Relaxed surfaces of RhIrHf2Bi2 (P-4m2)

Miller indices refer to the conventional cell with roughly a = 4.5 Å, c = 6.4 Å. A slab's termination, or an adsorbate's site, needn't be the most stable one. Unless it was free, the lattice is the bulk crystal's, which may come from another functional.

A (001) slab (8 Bi, 8 Hf, 4 Ir and 4 Rh atoms), relaxed in r2SCAN+rVV10:
24
Lattice="6.3742 0 0 0 6.3742 0 0 0 27.7572" pbc="T T F"
Rh 0 0 7.853
Bi 4.577 1.797 8.818
Bi 1.797 4.577 8.818
Hf 1.453 1.453 9.252
Hf 4.921 4.921 9.252
Ir 3.187 0 10.715
Ir 0 3.187 10.715
Hf 4.782 1.592 12.204
Hf 1.592 4.782 12.204
Bi 1.597 1.597 12.364
Bi 4.777 4.777 12.364
Rh 0 0 13.879
Rh 3.187 3.187 13.878
Bi 4.785 1.59 15.393
Bi 1.59 4.785 15.393
Hf 1.595 1.595 15.553
Hf 4.779 4.779 15.553
Ir 3.187 0 17.042
Ir 0 3.187 17.042
Hf 4.64 1.734 18.506
Hf 1.734 4.64 18.506
Bi 1.39 1.39 18.939
Bi 4.984 4.984 18.939
Rh 3.187 3.187 19.904

A (001) slab (4 Bi, 4 Hf, 2 Ir and 2 Rh atoms), relaxed in r2SCAN+rVV10 with the first 6 atoms held:
12
Lattice="4.5073 0 0 0 4.5073 0 0 0 26.1986" pbc="T T F"
Ir 2.254 2.254 10.689
Hf 2.254 0 12.261
Bi 0 2.254 12.32
Rh 0 0 13.879
Bi 2.254 0 15.437
Hf 0 2.254 15.496
Rh 0 0 7.697
Bi 2.254 0 9.002
Hf 0 2.254 9.126
Ir 2.254 2.254 17.057
Hf 2.254 0 18.504
Bi 0 2.254 18.936

A (100) slab (6 Bi, 6 Hf, 3 Ir and 3 Rh atoms), relaxed in r2SCAN+rVV10 with the first 6 atoms held:
18
Lattice="4.5073 0 0 0 6.3786 0 0 0 26.2682" pbc="T T F"
Rh 0 0 12.007
Hf 2.254 1.617 12.007
Bi 2.254 4.82 12.007
Bi 0 1.559 14.261
Ir 2.254 3.189 14.261
Hf 0 4.761 14.261
Bi 2.254 4.603 7.2
Rh 0 0.004 7.665
Hf 2.254 1.5 7.675
Ir 2.254 3.167 9.745
Hf 0 4.797 9.675
Bi 0 1.605 9.813
Bi 2.254 4.868 16.46
Rh 0 6.358 16.526
Hf 2.254 1.642 16.572
Ir 2.254 3.17 18.59
Hf 0 4.636 18.597
Bi 0 1.378 19.091

A (112) slab (10 Bi, 10 Hf, 5 Ir and 5 Rh atoms), relaxed in r2SCAN+rVV10:
30
Lattice="6.3742 0 0 0 9.0176 0 0 0 24.0687" pbc="T T F"
Bi 4.946 4.516 7.221
Bi 4.944 9.014 7.202
Hf 1.675 0.02 7.701
Ir 3.152 2.255 7.704
Hf 1.682 4.491 7.689
Rh 3.168 6.766 7.687
Hf 4.717 2.242 9.71
Hf 4.708 6.782 9.716
Ir 6.359 0.004 9.769
Rh 6.366 4.51 9.762
Bi 1.511 6.742 9.797
Bi 1.504 2.281 9.869
Rh 3.141 2.259 12.034
Hf 1.563 4.534 12.05
Bi 4.748 4.495 12.005
Ir 3.135 6.768 12.034
Hf 1.563 9.002 12.019
Bi 4.748 0.023 12.064
Bi 1.504 2.237 14.2
Rh 6.366 0.008 14.307
Ir 6.359 4.515 14.3
Bi 1.511 6.794 14.271
Hf 4.717 2.276 14.359
Hf 4.708 6.754 14.352
Hf 1.682 0.027 16.38
Ir 3.152 2.263 16.365
Hf 1.675 4.498 16.368
Rh 3.168 6.77 16.381
Bi 4.946 0.002 16.848
Bi 4.944 4.522 16.867

A (101) slab (8 Bi, 8 Hf, 4 Ir and 4 Rh atoms), relaxed in r2SCAN+rVV10 with the first 12 atoms held:
24
Lattice="4.5073 0 0 0 7.8104 0 0 0 27.9174" pbc="T T F"
Bi 2.254 1.335 11.223
Bi 0 5.182 11.181
Rh 0 2.608 12.122
Ir 2.254 6.513 12.122
Hf 0 7.797 13.029
Hf 2.254 3.929 13.055
Bi 0 2.58 14.862
Bi 2.254 6.545 14.904
Rh 0 0.007 15.803
Ir 2.254 3.912 15.803
Hf 2.254 1.328 16.736
Hf 0 5.196 16.71
Bi 0 7.803 7.55
Bi 2.254 3.918 7.591
Ir 2.254 1.3 8.482
Rh 0 5.217 8.477
Hf 0 2.59 9.32
Hf 2.254 6.529 9.341
Bi 0 7.795 18.535
Bi 2.254 3.939 18.6
Ir 2.254 1.298 19.546
Rh 0 5.23 19.507
Hf 0 2.58 20.295
Hf 2.254 6.547 20.312
